Relaxed structures from a DFT study of Be on Si's site in SiC (P63mc)

They can include metastable forms and reference structures, such as a clean host or a free molecule. Learned potentials proposed many of the starting structures, and made any amorphous part.

A periodic cell (BeC80Si79, net moment 2 μB), relaxed in HSE06:
160
Lattice="-6.1558 10.6622 0 7.6948 -2.6655 -10.0772 -12.3116 -5.3311 0" pbc="T T T"
Si -1.539 -2.665 -10.065
C -6.156 -5.332 -8.189
C -3.077 -5.326 -8.189
C -7.697 -2.668 -8.187
C -4.621 -2.67 -8.19
C -1.539 -2.656 -8.206
C 1.542 -2.67 -8.19
C 4.617 -2.667 -8.188
C -9.234 0 -8.189
C -6.16 0 -8.188
C -3.166 0.048 -8.224
C 0.087 0.047 -8.224
C 3.081 0 -8.188
C -10.771 2.667 -8.189
C -7.693 2.666 -8.188
C -4.617 2.667 -8.187
C -1.539 2.671 -8.187
C 1.538 2.665 -8.188
C -6.156 5.335 -8.189
C -3.077 5.332 -8.189
C 0 5.333 -8.189
Si -4.614 -6.216 -7.558
Si -6.157 -3.557 -7.557
Si -3.065 -3.534 -7.562
Si -0.012 -3.533 -7.561
Si -7.698 -0.892 -7.555
Si 4.62 -0.892 -7.555
Si -9.233 1.779 -7.558
Si -6.154 1.777 -7.555
Si 3.075 1.775 -7.554
Si -7.694 4.448 -7.559
Si -4.616 4.45 -7.555
Si -1.539 4.448 -7.556
Si 1.536 4.445 -7.555
Si -3.077 7.107 -7.557
Si 0.001 7.11 -7.558
Si -4.622 -0.907 -7.543
Si 1.543 -0.907 -7.543
Si -3.063 1.785 -7.539
Si -0.016 1.784 -7.539
Be -1.538 -1.044 -7.43
C -7.694 -6.219 -5.661
C -9.235 -3.554 -5.661
C -6.155 -3.554 -5.662
C -3.077 -3.549 -5.666
C -10.773 -0.887 -5.662
C -7.695 -0.889 -5.662
C -4.617 -0.889 -5.659
C -1.539 -0.869 -5.667
C 1.54 -0.889 -5.658
C -12.311 1.778 -5.663
C -9.233 1.778 -5.664
C -6.155 1.777 -5.662
C -3.077 1.784 -5.656
C -0.001 1.783 -5.656
C -10.771 4.444 -5.664
C -7.694 4.444 -5.664
C -4.618 4.446 -5.662
C -1.539 4.445 -5.661
C -6.157 7.113 -5.666
C -3.078 7.109 -5.662
Si -1.539 -2.646 -5.057
Si -6.154 -5.331 -5.039
Si -10.773 -2.665 -5.036
Si -7.694 -2.666 -5.038
Si -4.614 -2.666 -5.038
Si -9.233 0.001 -5.04
Si -6.155 0 -5.038
Si -3.063 -0.004 -5.049
Si -0.015 -0.004 -5.049
Si 3.077 0 -5.036
Si -10.772 2.667 -5.041
Si -7.694 2.667 -5.042
Si -4.618 2.668 -5.038
Si -1.539 2.669 -5.032
Si -9.232 5.337 -5.043
Si -6.158 5.337 -5.042
Si -3.079 5.333 -5.038
Si 0 5.333 -5.039
Si -4.619 7.997 -5.038
Si -1.539 7.997 -5.039
C -7.694 -2.666 -3.15
C -12.312 0 -3.15
C -9.234 -0.001 -3.153
C -6.156 0 -3.151
C -3.081 0.004 -3.151
C 0.003 0.004 -3.15
C -10.772 2.665 -3.152
C -7.695 2.665 -3.152
C -9.233 5.333 -3.153
C -6.157 5.333 -3.151
C -7.695 8.001 -3.155
C -9.232 -5.331 -3.148
C -10.772 -2.665 -3.149
C -4.616 -2.666 -3.149
C -13.851 2.665 -3.149
C -4.618 2.667 -3.149
C -1.54 2.668 -3.146
C -12.31 5.331 -3.15
C -3.079 5.332 -3.148
C -4.617 7.997 -3.148
Si -10.773 -4.442 -2.519
Si -7.694 -4.443 -2.518
Si -12.311 -1.777 -2.518
Si -9.233 -1.778 -2.519
Si -6.155 -1.777 -2.519
Si -3.077 -1.774 -2.523
Si -13.851 0.888 -2.519
Si -10.772 0.886 -2.522
Si -7.695 0.886 -2.522
Si -4.616 0.888 -2.52
Si -1.539 0.887 -2.521
Si -15.39 3.554 -2.519
Si -12.311 3.553 -2.523
Si -9.233 3.556 -2.525
Si -6.157 3.555 -2.524
Si -3.079 3.555 -2.517
Si -10.771 6.22 -2.52
Si -7.695 6.224 -2.523
Si -4.618 6.22 -2.519
Si -6.157 8.889 -2.522
C -10.771 -4.442 -0.623
C -12.312 -1.777 -0.623
C -9.233 -1.778 -0.63
C -6.155 -1.777 -0.624
C -13.852 0.887 -0.624
C -10.773 0.883 -0.63
C -7.695 0.883 -0.631
C -4.617 0.888 -0.624
C -1.539 0.888 -0.624
C -15.389 3.553 -0.623
C -12.313 3.553 -0.626
C -9.234 3.553 -0.63
C -6.155 3.554 -0.626
C -3.08 3.553 -0.622
C -13.848 6.219 -0.623
C -10.771 6.218 -0.624
C -7.696 6.22 -0.625
C -4.619 6.218 -0.623
C -9.234 8.885 -0.625
C -6.156 8.886 -0.625
Si -10.769 -2.663 0
Si -7.696 -2.663 -0.001
Si -12.312 0 -0.001
Si -6.156 0 -0.002
Si -3.078 0 -0.002
Si 0.001 0.001 -0.002
Si -13.85 2.663 0
Si -10.761 2.652 -0.014
Si -7.707 2.652 -0.014
Si -4.619 2.663 0
Si -1.539 2.665 -0.001
Si -15.388 5.332 0
Si -12.309 5.33 0
Si -9.233 5.33 -0.001
Si -6.16 5.329 0
Si -3.08 5.33 0.001
Si -10.772 7.997 -0.002
Si -7.695 7.998 -0.002
Si -4.618 7.996 -0.001

A periodic cell (BeC80Si79, charge -2), relaxed in HSE06:
160
Lattice="-6.1558 10.6622 0 7.6948 -2.6655 -10.0772 -12.3116 -5.3311 0" pbc="T T T"
Si -1.533 -2.661 -10.072
Si 1.535 -2.661 -10.072
Si -3.069 0.005 -10.071
Si 3.069 0.005 -10.07
Si -4.61 2.668 -10.073
Si 4.611 2.668 -10.073
Si -3.076 5.326 -10.072
Si 0 5.321 -10.07
Si 3.076 5.324 -10.072
Si 0 0.008 -10.027
Si -1.532 2.661 -10.027
Si 1.532 2.662 -10.028
C -6.156 -5.331 -8.188
C -3.08 -5.333 -8.188
C -7.689 -2.668 -8.185
C -4.614 -2.666 -8.188
C -1.543 -2.668 -8.185
C 1.545 -2.665 -8.185
C 4.618 -2.665 -8.187
C -9.233 0.006 -8.185
C -6.155 0 -8.188
C -3.076 0.001 -8.188
C 0 -0.012 -8.189
C 3.076 0.001 -8.188
C -10.775 2.665 -8.188
C -7.697 2.667 -8.187
C -4.622 2.662 -8.186
C -1.55 2.672 -8.189
C 1.551 2.673 -8.189
C -6.155 5.332 -8.188
C -3.075 5.336 -8.185
C 0 5.329 -8.187
Si -4.619 -6.222 -7.559
Si -6.158 -3.551 -7.56
Si -3.073 -3.551 -7.56
Si 0.002 -3.546 -7.562
Si -7.699 -0.891 -7.562
Si -4.606 -0.882 -7.561
Si -1.504 -0.86 -7.569
Si 1.504 -0.86 -7.569
Si 4.606 -0.884 -7.561
Si -9.235 1.773 -7.559
Si -6.152 1.779 -7.56
Si -3.036 1.793 -7.569
Be 0 1.777 -7.555
Si 3.037 1.793 -7.569
Si -7.693 4.444 -7.559
Si -4.61 4.44 -7.562
Si -1.532 4.398 -7.569
Si 1.532 4.399 -7.569
Si -3.081 7.106 -7.561
Si -0.003 7.096 -7.56
C -7.695 -6.219 -5.663
C -9.235 -3.553 -5.664
C -6.155 -3.554 -5.663
C -3.077 -3.554 -5.662
C -10.772 -0.89 -5.665
C -7.695 -0.888 -5.664
C -4.616 -0.888 -5.664
C -1.538 -0.888 -5.664
C 1.537 -0.887 -5.664
C -12.312 1.777 -5.662
C -9.233 1.777 -5.662
C -6.156 1.778 -5.663
C -3.077 1.778 -5.664
C -10.772 4.442 -5.663
C -7.694 4.443 -5.663
C -4.617 4.443 -5.664
C -1.539 4.441 -5.664
C -6.155 7.109 -5.664
C -3.078 7.108 -5.662
C 0 1.777 -5.644
Si 0 0.04 -5.063
Si -1.505 2.646 -5.063
Si 1.504 2.646 -5.064
Si -6.158 -5.331 -5.042
Si -7.705 -2.669 -5.045
Si -4.616 -2.664 -5.041
Si -1.536 -2.655 -5.042
Si -9.242 -0.007 -5.044
Si -6.155 -0.001 -5.042
Si -3.069 0.005 -5.048
Si 3.069 0.005 -5.05
Si -10.773 2.663 -5.039
Si -7.694 2.665 -5.037
Si -4.607 2.663 -5.043
Si -9.232 5.332 -5.037
Si -6.153 5.333 -5.039
Si -3.07 5.326 -5.045
Si 0 5.321 -5.049
Si -4.617 8.007 -5.045
Si -1.54 7.996 -5.043
C -9.234 -5.331 -3.152
C -7.693 -2.665 -3.151
C -4.616 -2.665 -3.152
C -12.311 0 -3.152
C -9.233 0.001 -3.152
C -6.155 0.001 -3.152
C -3.077 0 -3.152
C -13.851 2.666 -3.151
C -7.695 2.667 -3.15
C -12.312 5.331 -3.152
C -9.233 5.331 -3.15
C -6.156 5.331 -3.151
C -3.078 5.331 -3.152
C -4.617 7.996 -3.152
C -10.767 -2.662 -3.148
C 0 -0.007 -3.147
C -10.772 2.666 -3.15
C -4.619 2.667 -3.15
C -1.545 2.669 -3.147
C -7.694 7.994 -3.15
Si -10.778 -4.44 -2.525
Si -7.697 -4.442 -2.521
Si -12.312 -1.783 -2.525
Si -9.237 -1.778 -2.52
Si -6.155 -1.776 -2.519
Si -3.075 -1.776 -2.519
Si -13.851 0.886 -2.521
Si -10.772 0.887 -2.519
Si -7.695 0.889 -2.514
Si -4.615 0.89 -2.519
Si -1.534 0.891 -2.524
Si -15.392 3.555 -2.521
Si -12.311 3.554 -2.518
Si -9.231 3.555 -2.506
Si -6.157 3.556 -2.507
Si -3.076 3.552 -2.519
Si -10.771 6.22 -2.514
Si -7.694 6.218 -2.507
Si -4.617 6.22 -2.515
Si -6.156 8.888 -2.518
C -10.773 -4.443 -0.624
C -12.312 -1.777 -0.623
C -9.232 -1.776 -0.622
C -6.154 -1.776 -0.625
C -13.85 0.888 -0.625
C -10.771 0.889 -0.624
C -7.694 0.89 -0.63
C -4.617 0.889 -0.624
C -1.54 0.888 -0.623
C -15.39 3.554 -0.625
C -12.311 3.554 -0.624
C -9.232 3.555 -0.622
C -6.158 3.555 -0.621
C -3.08 3.555 -0.622
C -13.851 6.22 -0.625
C -10.772 6.219 -0.63
C -7.695 6.217 -0.622
C -4.617 6.219 -0.63
C -9.233 8.885 -0.624
C -6.156 8.882 -0.622
Si -10.772 -2.665 -0.002
Si -7.693 -2.664 0
Si -12.309 0.001 0
Si -3.08 -0.001 0.001
Si -13.849 2.666 0
Si -1.542 2.667 -0.001
Si -15.39 5.331 0
Si -6.157 10.659 -0.001

A periodic cell (BeC80Si79, charge -1, net moment 1 μB), relaxed in HSE06:
160
Lattice="-6.1558 10.6622 0 7.6948 -2.6655 -10.0772 -12.3116 -5.3311 0" pbc="T T T"
Si -3.073 -5.328 -10.074
Si -0.004 -5.327 -10.076
Si -4.613 -2.664 -10.075
Si 1.533 -2.662 -10.074
Si 3.072 0.001 -10.076
Si -1.539 2.661 -10.075
Si 1.537 2.66 -10.074
Si -1.534 -2.659 -10.04
Si -0.003 -0.007 -10.039
C -6.156 -5.333 -8.189
C -3.082 -5.331 -8.186
C -7.695 -2.667 -8.188
C -4.618 -2.672 -8.189
C -1.545 -2.666 -8.189
C 1.536 -2.664 -8.189
C 4.616 -2.666 -8.189
C -9.236 0.001 -8.189
C -6.164 -0.001 -8.189
C -0.002 0.005 -8.189
C 3.08 -0.001 -8.188
C -3.213 0.078 -8.244
C -10.774 2.665 -8.189
C -7.694 2.665 -8.188
C -4.619 2.672 -8.188
C -1.534 2.669 -8.188
C 1.537 2.669 -8.186
C -6.155 5.332 -8.188
C -3.077 5.333 -8.188
C 0 5.333 -8.189
Si -4.614 -6.218 -7.559
Si -6.154 -3.557 -7.559
Si -3.05 -3.534 -7.562
Si -0.026 -3.533 -7.566
Si -7.7 -0.892 -7.557
Si 1.51 -0.876 -7.566
Si 4.613 -0.888 -7.56
Si -0.004 1.743 -7.562
Si -9.234 1.778 -7.559
Si -6.154 1.776 -7.557
Si 3.072 1.775 -7.561
Si -7.696 4.448 -7.56
Si -1.538 4.442 -7.559
Si 1.537 4.439 -7.559
Si -4.62 4.451 -7.557
Si -3.086 7.113 -7.56
Si -0.002 7.108 -7.559
Be -1.338 -1.004 -7.472
Si -4.622 -0.908 -7.545
Si -3.063 1.791 -7.545
C -7.696 -6.219 -5.663
C -9.234 -3.554 -5.664
C -6.157 -3.555 -5.664
C -3.079 -3.555 -5.662
C -10.773 -0.888 -5.663
C -7.695 -0.889 -5.663
C -4.618 -0.891 -5.66
C -1.538 -0.889 -5.66
C 1.537 -0.886 -5.665
C -12.312 1.777 -5.663
C -9.233 1.777 -5.664
C -6.155 1.776 -5.663
C -3.076 1.779 -5.66
C 0 1.778 -5.662
C -10.773 4.442 -5.663
C -7.695 4.442 -5.664
C -4.618 4.443 -5.662
C -1.539 4.444 -5.663
C -6.159 7.109 -5.665
C -3.08 7.109 -5.664
Si -1.543 -2.637 -5.056
Si -3.049 -0.017 -5.061
Si -0.027 -0.011 -5.056
Si -6.156 -5.331 -5.042
Si -7.696 -2.667 -5.04
Si -4.612 -2.668 -5.041
Si -9.234 -0.001 -5.039
Si -6.152 -0.002 -5.038
Si 3.07 -0.002 -5.044
Si -10.772 2.666 -5.04
Si -7.693 2.667 -5.04
Si -4.614 2.664 -5.039
Si -1.535 2.662 -5.041
Si 1.534 2.661 -5.042
Si -9.232 5.337 -5.042
Si -6.158 5.339 -5.043
Si -3.079 5.332 -5.041
Si 0 5.33 -5.04
Si -4.625 8.001 -5.047
Si -1.542 7.997 -5.043
C -9.233 -5.331 -3.151
C -10.772 -2.665 -3.151
C -7.695 -2.666 -3.151
C -12.312 0 -3.151
C -9.233 0 -3.152
C -3.082 0.002 -3.154
C -13.852 2.665 -3.153
C -10.772 2.664 -3.151
C -7.694 2.665 -3.152
C -4.617 2.666 -3.151
C -12.311 5.332 -3.152
C -9.233 5.33 -3.151
C -6.157 5.331 -3.152
C -3.079 5.331 -3.15
C -4.618 7.997 -3.152
C -4.617 -2.666 -3.15
C -6.157 0 -3.15
C 0.003 0.003 -3.149
C -1.539 2.666 -3.149
C -7.696 7.992 -3.149
Si -10.776 -4.443 -2.52
Si -7.696 -4.442 -2.52
Si -12.311 -1.779 -2.519
Si -9.234 -1.777 -2.516
Si -6.155 -1.777 -2.518
Si -3.075 -1.775 -2.524
Si -13.851 0.888 -2.52
Si -10.77 0.885 -2.517
Si -7.696 0.889 -2.511
Si -4.615 0.887 -2.52
Si -1.539 0.884 -2.524
Si -15.392 3.554 -2.522
Si -12.312 3.554 -2.526
Si -9.229 3.554 -2.518
Si -6.156 3.554 -2.516
Si -3.078 3.553 -2.52
Si -10.771 6.22 -2.52
Si -7.695 6.222 -2.52
Si -4.62 6.221 -2.521
Si -6.16 8.887 -2.524
C -10.772 -4.442 -0.623
C -12.311 -1.777 -0.624
C -9.234 -1.775 -0.628
C -6.156 -1.777 -0.624
C -13.85 0.888 -0.625
C -10.77 0.884 -0.627
C -7.696 0.889 -0.624
C -4.618 0.889 -0.624
C -1.54 0.888 -0.625
C -15.39 3.554 -0.625
C -12.316 3.556 -0.633
C -9.229 3.553 -0.627
C -6.158 3.553 -0.628
C -3.078 3.554 -0.625
C -13.85 6.22 -0.625
C -10.772 6.219 -0.624
C -7.695 6.218 -0.623
C -4.618 6.219 -0.625
C -9.234 8.886 -0.625
C -6.156 8.885 -0.625
Si -3.08 0.001 -0.002
Si 0 0 -0.002
Si -13.85 2.664 -0.001
Si -10.761 2.659 -0.018
Si -1.539 2.665 -0.001
Si -15.389 5.332 -0.001
Si -12.31 5.331 0
Si -3.079 5.33 -0.001
Si -10.774 7.998 -0.001
Si -7.696 7.995 -0.002
Si -4.619 7.996 -0.002

A periodic cell (BeC80Si79, charge -2), relaxed in HSE06:
160
Lattice="-6.1558 10.6622 0 7.6948 -2.6655 -10.0772 -12.3116 -5.3311 0" pbc="T T T"
Si -3.072 -5.327 -10.073
Si -0.004 -5.327 -10.072
Si -4.608 -2.661 -10.071
Si 1.53 -2.661 -10.071
Si -6.149 0.002 -10.073
Si 3.072 0.002 -10.073
Si -4.615 2.66 -10.072
Si -1.539 2.655 -10.07
Si 1.537 2.658 -10.073
Si -1.539 -2.658 -10.028
Si -3.071 -0.005 -10.028
Si -0.007 -0.004 -10.028
C -6.153 -5.332 -8.188
C -3.082 -5.334 -8.186
C -7.694 -2.666 -8.189
C -4.615 -2.665 -8.189
C -1.539 -2.679 -8.19
C 1.537 -2.665 -8.188
C 4.616 -2.666 -8.188
C -9.236 0.002 -8.188
C -6.161 -0.004 -8.187
C -3.089 0.006 -8.19
C 0.012 0.007 -8.19
C 3.084 -0.003 -8.186
C -10.775 2.663 -8.188
C -7.694 2.666 -8.188
C -4.614 2.67 -8.186
C -1.539 2.663 -8.188
C 1.539 2.671 -8.186
C -6.15 5.331 -8.186
C -3.077 5.331 -8.188
C -0.002 5.33 -8.188
Si -4.612 -6.217 -7.56
Si -6.145 -3.548 -7.561
Si -3.043 -3.526 -7.569
Si -0.035 -3.526 -7.57
Si -7.691 -0.887 -7.56
Si -4.575 -0.873 -7.569
Be -1.539 -0.889 -7.555
Si 1.498 -0.873 -7.57
Si 4.615 -0.886 -7.561
Si -3.071 1.732 -7.569
Si -0.007 1.733 -7.57
Si -9.232 1.778 -7.56
Si -6.149 1.774 -7.563
Si 3.074 1.774 -7.563
Si -7.693 4.45 -7.563
Si -4.62 4.44 -7.561
Si -1.542 4.43 -7.561
Si 1.538 4.438 -7.56
Si -3.089 7.112 -7.561
Si -0.003 7.106 -7.56
C -7.694 -6.22 -5.663
C -9.234 -3.554 -5.664
C -6.155 -3.554 -5.665
C -3.077 -3.554 -5.664
C -10.772 -0.889 -5.663
C -7.695 -0.888 -5.663
C -4.616 -0.888 -5.665
C 1.538 -0.888 -5.665
C -12.311 1.776 -5.663
C -9.233 1.777 -5.664
C -6.155 1.777 -5.664
C -3.078 1.775 -5.665
C 0 1.775 -5.665
C -10.772 4.442 -5.663
C -7.694 4.442 -5.664
C -4.617 4.442 -5.663
C -1.539 4.442 -5.663
C -6.157 7.109 -5.665
C -3.079 7.108 -5.664
C -1.539 -0.889 -5.644
Si -1.539 -2.626 -5.063
Si -3.044 -0.02 -5.063
Si -0.035 -0.02 -5.064
Si -4.626 8.001 -5.05
Si -6.155 -5.33 -5.042
Si -7.694 -2.667 -5.042
Si -4.608 -2.661 -5.049
Si -9.233 -0.001 -5.038
Si -6.146 -0.003 -5.043
Si 3.068 -0.004 -5.045
Si -10.771 2.666 -5.038
Si -7.691 2.667 -5.039
Si -4.609 2.66 -5.045
Si -1.539 2.655 -5.05
Si 1.531 2.658 -5.045
Si -9.231 5.341 -5.043
Si -6.156 5.341 -5.045
Si -3.079 5.33 -5.043
Si -0.001 5.328 -5.04
Si -1.542 7.996 -5.042
C -9.232 -5.331 -3.152
C -10.772 -2.665 -3.153
C -7.694 -2.665 -3.153
C -4.616 -2.666 -3.152
C -12.311 0 -3.15
C -9.233 0.001 -3.151
C -6.158 0.001 -3.15
C -13.851 2.665 -3.153
C -10.772 2.665 -3.151
C -7.695 2.665 -3.151
C -4.617 2.665 -3.152
C -1.539 2.665 -3.152
C -12.311 5.331 -3.153
C -9.233 5.328 -3.15
C -6.156 5.33 -3.152
C -3.078 5.331 -3.151
C -4.617 7.997 -3.152
C -3.084 0.003 -3.148
C 0.006 0.003 -3.148
C -7.695 7.989 -3.148
Si -10.776 -4.444 -2.52
Si -7.694 -4.442 -2.519
Si -12.311 -1.779 -2.519
Si -9.234 -1.776 -2.515
Si -6.154 -1.776 -2.519
Si -3.073 -1.775 -2.525
Si -13.85 0.888 -2.518
Si -10.77 0.889 -2.507
Si -7.696 0.89 -2.508
Si -4.615 0.886 -2.519
Si -1.539 0.882 -2.525
Si -15.392 3.554 -2.521
Si -12.31 3.554 -2.514
Si -9.233 3.552 -2.507
Si -6.156 3.554 -2.516
Si -3.078 3.551 -2.521
Si -10.77 6.22 -2.519
Si -7.695 6.222 -2.519
Si -4.619 6.22 -2.521
Si -6.161 8.887 -2.526
C -10.771 -4.442 -0.623
C -12.31 -1.777 -0.625
C -9.233 -1.776 -0.631
C -6.156 -1.776 -0.625
C -13.85 0.888 -0.625
C -10.771 0.889 -0.622
C -7.697 0.889 -0.622
C -4.619 0.889 -0.622
C -1.539 0.888 -0.624
C -15.39 3.554 -0.625
C -12.311 3.553 -0.631
C -9.234 3.551 -0.622
C -6.156 3.553 -0.63
C -3.077 3.553 -0.625
C -13.849 6.22 -0.625
C -10.772 6.219 -0.625
C -7.695 6.216 -0.622
C -4.617 6.22 -0.625
C -9.234 8.884 -0.624
C -6.156 8.884 -0.624
Si -13.848 -2.665 0
Si -3.081 0.001 -0.002
Si 0.001 0 -0.002
Si -15.388 5.332 0
Si -3.076 5.331 0
Si -10.774 7.995 0
Si -7.696 7.993 -0.002
Si -4.617 7.996 -0.001
